Relaxed point defects in ErVO4 (I41/a)

Each is one defect in a periodic cell, named by the atoms that it adds and removes. Nearby atoms may have rearranged, and its site needn't be the most stable one. Unless it was free, the lattice is the bulk crystal's, which may come from another functional.

One interstitial B atom (BEr10O40V10, charge +1, atomic moments summing to 1.9 μB), loosely relaxed in r2SCAN:
61
Lattice="7.484 2.4947 -5.5294 -2.4947 7.484 -5.5294 7.484 2.4947 5.5294" pbc="T T T"
O 4.258 7.456 -7.79
O 5.729 9.893 -7.8
Er 7.556 6.211 -6.87
V 4.999 8.682 -6.833
O 6.319 7.923 -5.981
O 1.29 7.97 -5.97
O 3.719 9.513 -5.989
O 8.666 9.499 -5.974
O 1.297 5.484 -5.077
O 3.782 6.993 -5.084
O 6.288 5.464 -5.009
O -1.205 6.989 -4.985
O 8.992 7.02 -5.027
B 10.178 7.709 -4.986
O 11.311 10.56 -5.003
Er 2.601 8.709 -4.165
V 9.955 11.237 -4.169
Er 2.471 3.724 -4.149
Er 7.401 3.658 -4.115
V 0.063 6.216 -4.121
V 5.026 6.253 -4.124
Er 7.498 8.74 -4.146
V 10.22 5.84 -3.707
O 10.725 7.751 -3.672
O 5.644 2.544 -3.223
O 9.086 4.681 -3.156
O -0.696 4.955 -3.237
O 4.194 5.022 -3.235
O 5.798 7.527 -3.237
O 9.224 9.983 -3.238
O 0.925 7.386 -3.102
O 1.691 4.854 -2.355
O 11.514 5.117 -2.418
O 6.677 4.941 -2.263
O 8.39 7.379 -2.341
O 13.163 7.579 -2.262
O 3.336 7.714 -2.305
O 6.779 9.916 -2.263
O 3.184 2.518 -2.241
V 2.26 6.405 -1.776
Er 4.927 3.753 -1.372
V 7.491 6.205 -1.409
V 12.456 6.287 -1.406
Er 5.01 8.763 -1.397
Er 9.964 8.803 -1.396
V 2.485 1.228 -1.339
Er 9.917 3.634 -1.283
O 11.152 7.012 -0.556
O 1.172 1.933 -0.465
O 13.672 5.488 -0.503
O 3.535 5.553 -0.487
O 6.255 7.037 -0.527
O 8.702 5.437 -0.446
O 3.796 2.919 0.527
O 8.706 2.941 0.504
O 6.127 4.541 0.473
O 11.179 4.52 0.456
V 7.43 3.771 1.34
Er 5.118 6.391 1.35
O 6.678 2.578 2.331
O 8.175 5.002 2.268

One interstitial B atom (BEr10O40V10, charge -1), loosely relaxed in r2SCAN:
61
Lattice="7.484 2.4947 -5.5294 -2.4947 7.484 -5.5294 7.484 2.4947 5.5294" pbc="T T T"
O 4.237 7.498 -7.808
O 5.727 9.912 -7.811
Er 7.489 6.176 -6.894
V 5 8.697 -6.836
O 6.331 7.924 -6.005
O 1.276 7.981 -5.952
O 3.697 9.515 -6.004
O 8.69 9.49 -5.987
O 1.323 5.478 -5.077
O 3.789 6.99 -5.096
O 6.278 5.468 -5.004
O -1.245 7.039 -5.005
O 8.949 7.018 -4.997
B 10.144 7.663 -4.967
O 6.211 10.383 -5.031
O 11.29 10.546 -5.013
Er 2.462 3.725 -4.167
V 0.027 6.215 -4.167
V 9.964 11.257 -4.157
Er 7.442 3.722 -4.137
V 5.026 6.257 -4.104
Er 2.602 8.663 -4.149
Er 7.511 8.714 -4.138
O 10.692 7.818 -3.667
V 10.425 5.852 -3.534
O 5.674 2.595 -3.259
O -0.701 4.944 -3.255
O 5.804 7.562 -3.25
O 4.158 5.012 -3.241
O 9.204 10.003 -3.229
O 9.128 4.746 -3.116
O 0.947 7.317 -3.1
O 1.673 4.823 -2.333
O 11.54 4.861 -2.32
O 6.653 4.973 -2.277
O 8.373 7.433 -2.301
O 3.376 7.619 -2.316
O 13.162 7.641 -2.302
O 6.76 9.926 -2.268
O 3.225 2.538 -2.221
V 2.234 6.375 -1.783
V 12.387 6.282 -1.472
V 2.484 1.239 -1.351
Er 4.949 3.766 -1.378
V 7.49 6.224 -1.394
Er 4.983 8.8 -1.386
Er 9.966 8.803 -1.398
Er 9.898 3.624 -1.292
O 13.722 5.513 -0.59
O 11.069 6.981 -0.612
O 1.199 1.977 -0.471
O 3.502 5.498 -0.486
O 6.243 7.072 -0.514
O 8.69 5.409 -0.432
O 6.155 4.569 0.443
O 11.161 4.513 0.479
O 3.906 2.971 0.632
V 7.434 3.769 1.327
Er 5.113 6.377 1.359
O 6.646 2.559 2.282
O 8.218 4.976 2.272

One interstitial B atom (BEr10O40V10, atomic moments summing to 2.8 μB), loosely relaxed in r2SCAN:
61
Lattice="7.484 2.4947 -5.5294 -2.4947 7.484 -5.5294 7.484 2.4947 5.5294" pbc="T T T"
O 4.253 7.467 -7.781
O 5.739 9.875 -7.797
Er 7.538 6.193 -6.879
V 5.003 8.682 -6.823
O 6.317 7.91 -5.973
O 1.298 7.962 -5.978
O 3.729 9.522 -5.982
O 8.656 9.507 -5.993
O 1.286 5.485 -5.08
O 3.771 7.021 -5.069
O 6.257 5.444 -5.016
O -1.197 6.989 -4.987
O 8.961 7.035 -5.027
B 10.165 7.696 -4.981
O 11.32 10.532 -4.986
Er 2.488 3.737 -4.18
Er 7.508 8.739 -4.157
Er 2.572 8.761 -4.158
V 9.97 11.246 -4.173
Er 7.412 3.664 -4.118
V 0.063 6.217 -4.118
V 5.011 6.253 -4.129
V 10.23 5.861 -3.673
O 10.705 7.789 -3.669
O 5.649 2.542 -3.21
O 9.066 4.639 -3.154
O -0.699 4.959 -3.236
O 4.174 5.037 -3.221
O 5.805 7.516 -3.241
O 9.218 10.001 -3.246
O 0.937 7.382 -3.11
O 1.684 4.85 -2.365
O 11.529 5.128 -2.402
O 3.186 2.515 -2.262
O 6.647 4.933 -2.26
O 8.384 7.375 -2.337
O 13.179 7.604 -2.261
O 3.334 7.714 -2.297
O 6.788 9.911 -2.257
V 2.262 6.399 -1.776
V 7.479 6.194 -1.421
V 12.478 6.287 -1.362
Er 5.006 8.773 -1.387
Er 9.98 8.782 -1.401
V 2.497 1.233 -1.341
Er 4.903 3.735 -1.345
Er 9.928 3.674 -1.317
O 11.099 7.035 -0.559
O 1.179 1.936 -0.478
O 13.729 5.448 -0.489
O 3.523 5.532 -0.487
O 6.252 7.03 -0.524
O 8.679 5.431 -0.442
O 11.196 4.53 0.445
O 3.807 2.913 0.508
O 8.726 2.944 0.492
O 6.132 4.538 0.467
V 7.441 3.773 1.329
Er 5.119 6.355 1.377
O 6.708 2.569 2.314
O 8.194 5.004 2.253

One interstitial B atom (BEr10O40V10, charge +2, atomic moments summing to 0.9 μB), loosely relaxed in r2SCAN:
61
Lattice="7.484 2.4947 -5.5294 -2.4947 7.484 -5.5294 7.484 2.4947 5.5294" pbc="T T T"
O 4.267 7.464 -7.79
O 5.737 9.895 -7.801
Er 7.534 6.185 -6.855
V 5.012 8.683 -6.831
O 6.338 7.931 -5.974
O 1.293 7.975 -5.982
O 3.73 9.513 -5.991
O 8.687 9.481 -6.029
O 1.301 5.49 -5.066
O 3.776 6.995 -5.082
O 6.289 5.467 -5.01
O -1.202 6.983 -4.982
O 8.987 7.03 -5.028
B 10.18 7.704 -4.973
O 11.301 10.552 -5.014
Er 2.49 3.705 -4.175
Er 2.591 8.729 -4.198
V 9.963 11.243 -4.16
Er 7.403 3.663 -4.117
V 0.068 6.223 -4.121
V 5.017 6.238 -4.131
Er 7.445 8.707 -4.09
V 10.231 5.838 -3.714
O 10.745 7.749 -3.676
O 9.215 9.961 -3.277
O 5.647 2.544 -3.217
O 9.08 4.688 -3.165
O -0.663 4.96 -3.222
O 4.195 5.006 -3.237
O 5.759 7.517 -3.214
O 0.948 7.385 -3.078
O 1.714 4.926 -2.353
O 11.515 5.107 -2.426
O 3.176 2.537 -2.251
O 6.677 4.941 -2.26
O 8.38 7.383 -2.339
O 3.316 7.63 -2.316
O 13.169 7.577 -2.256
O 6.775 9.915 -2.252
V 2.239 6.428 -1.72
Er 4.952 3.736 -1.379
V 7.48 6.212 -1.407
V 12.456 6.281 -1.411
Er 5.023 8.782 -1.379
Er 9.97 8.797 -1.406
V 2.487 1.24 -1.343
Er 9.863 3.696 -1.31
O 11.155 7.004 -0.556
O 1.176 1.931 -0.462
O 13.671 5.485 -0.503
O 3.499 5.585 -0.498
O 6.242 7.037 -0.521
O 8.698 5.448 -0.443
O 11.186 4.486 0.436
O 3.789 2.93 0.509
O 8.719 2.944 0.507
O 6.13 4.536 0.481
V 7.433 3.767 1.351
Er 5.139 6.397 1.372
O 6.68 2.556 2.332
O 8.179 5.009 2.272

One interstitial B atom (BEr28O112V28, charge +3), loosely relaxed in r2SCAN:
169
Lattice="0 -4.9893 -11.0588 -2.4947 12.4734 -5.5294 12.4734 -2.4947 5.5294" pbc="T T T"
V -0.054 6.245 -15.183
O -0.914 5.02 -14.244
O 1.693 4.969 -13.353
O -1.786 7.54 -13.333
Er -0.028 3.733 -12.459
V 2.454 6.191 -12.392
O 3.737 0.496 -11.551
O -1.346 5.469 -11.593
O 1.312 2.039 -11.527
O 3.688 5.302 -11.472
O 1.159 6.95 -11.537
O 1.166 -0.505 -10.577
O -1.199 3.017 -10.584
O 8.837 3.043 -10.559
O 1.247 4.49 -10.575
O -1.228 7.973 -10.568
O 3.824 -1.925 -10.517
O 6.334 4.321 -10.456
O 4.291 2.978 -10.393
B 5.771 3.021 -10.333
V 2.616 3.774 -9.8
Er 4.975 -3.766 -9.67
Er 0.026 -3.652 -9.733
V 2.424 -1.3 -9.703
Er 0.005 1.273 -9.691
Er -0.02 6.236 -9.656
Er 5.031 6.212 -9.658
Er 4.797 0.838 -9.575
V 7.826 3.649 -9.376
O 6.433 2.393 -9.166
O 1.922 2.494 -8.913
O 3.201 -4.96 -8.775
O 1.744 -2.569 -8.781
O 6.727 -2.555 -8.789
O 8.192 0.022 -8.768
O 3.24 4.957 -8.764
O 8.292 5.16 -8.802
O 1.741 7.429 -8.774
O -1.78 10.006 -8.774
O 3.085 -0.076 -8.672
O 8.8 2.653 -8.006
O 5.719 -5.046 -7.769
O 4.248 -2.59 -7.759
O 9.216 -2.528 -7.809
O 5.708 -0.105 -7.773
O 0.688 0.075 -7.793
O 10.657 0.089 -7.797
O -0.688 2.49 -7.85
O 5.782 4.911 -7.839
O 0.731 5.03 -7.808
O 4.251 7.408 -7.819
O -0.773 7.457 -7.821
O 0.718 10.001 -7.806
O 4.266 2.353 -7.705
V 9.925 3.761 -6.983
Er 2.477 -3.75 -6.881
Er 7.488 -3.792 -6.898
V 9.959 -1.251 -6.922
V -0.015 -1.226 -6.907
Er 7.415 1.119 -6.861
V 4.989 3.683 -6.885
V 0.002 3.757 -6.904
Er 2.481 6.23 -6.899
Er 7.448 6.298 -6.889
V -0.027 8.726 -6.909
V 4.964 8.724 -6.932
V 4.959 -1.346 -6.811
Er 2.467 1.229 -6.848
O 11.269 -6.976 -6.051
O 8.67 -5.609 -6.021
O 6.277 -2.074 -5.957
O 1.267 -1.992 -6.02
O 11.268 -1.95 -6.044
O 3.694 -0.525 -5.963
O 8.685 -0.541 -5.985
O 6.31 2.939 -6.035
O 1.293 2.999 -6.025
O 3.727 4.479 -6.004
O 8.708 4.508 -6.046
O 1.251 7.971 -6.014
O 6.228 7.985 -6.005
O -1.3 9.474 -5.998
O 3.684 9.471 -6.04
O 6.254 -4.59 -5.06
O 11.226 -4.477 -5.085
O 8.701 -3.056 -5.054
O 3.732 -3.013 -5.05
O 8.691 1.973 -5.11
O 6.248 5.45 -5.074
O -1.29 6.967 -5.07
O 3.687 6.977 -5.06
O 8.682 6.976 -5.05
O -1.286 12.009 -5.054
O 6.236 0.44 -5.037
O 1.261 0.493 -5.033
O 3.714 1.979 -5.016
O 1.261 5.475 -5.05
O 1.203 10.477 -5.031
V 5.001 -3.787 -4.154
V 9.967 1.251 -4.177
Er 2.491 3.735 -4.152
Er 7.485 3.715 -4.173
V -0.013 6.224 -4.16
V 4.975 6.223 -4.186
V 9.963 6.228 -4.151
Er 2.447 8.729 -4.185
Er 7.485 8.747 -4.18
V 9.981 -3.747 -4.132
Er 2.479 -1.266 -4.142
Er 7.489 -1.288 -4.12
V 4.982 1.223 -4.124
V -0.014 1.256 -4.148
O 10.715 -2.43 -3.286
O 9.239 -0.011 -3.254
O 5.742 2.521 -3.256
O 10.692 2.539 -3.277
O -0.787 4.978 -3.252
O 9.207 4.956 -3.26
O 5.739 7.505 -3.303
O 4.191 9.965 -3.33
O 9.231 -5.047 -3.243
O 5.742 -2.524 -3.234
O 4.22 -0.035 -3.216
O 0.731 2.531 -3.243
O 4.229 4.983 -3.234
O 0.699 7.519 -3.246
O 11.716 -4.97 -2.313
O 8.245 -2.491 -2.295
O 1.742 -0.013 -2.29
O 6.722 -0.042 -2.295
O 3.25 2.543 -2.284
O 8.209 2.529 -2.296
O 1.705 4.969 -2.31
O 6.726 5.029 -2.276
O 3.231 7.538 -2.313
O 6.73 9.934 -2.334
O 8.208 7.515 -2.237
Er 4.939 8.803 -1.622
Er 4.963 -1.252 -1.391
Er 9.99 -1.231 -1.401
V 7.463 1.243 -1.4
V 2.501 1.262 -1.397
Er 4.999 3.718 -1.41
Er 9.964 3.722 -1.407
Er -0.031 3.75 -1.409
V 2.494 6.227 -1.435
Er 10.023 8.758 -1.418
V 7.463 6.261 -1.348
O 11.162 -2.994 -0.487
O 3.763 0.536 -0.479
O 8.735 0.505 -0.489
O 6.2 1.993 -0.485
O 11.167 1.985 -0.497
O 1.259 2.05 -0.474
O 8.739 5.523 -0.48
O 6.124 7.142 -0.468
O 8.75 -1.981 0.441
O 6.175 -0.489 0.448
O 6.239 4.501 0.43
O 11.196 -0.493 0.463
O 8.764 3.015 0.486
V 7.471 -1.228 1.319
Er 9.958 1.24 1.362
V 7.474 3.714 1.385
Er 10.005 6.152 1.368
O 11.712 -2.513 2.282
O 8.193 0.023 2.262
O 10.684 0.041 3.234
V 9.985 -1.271 4.114
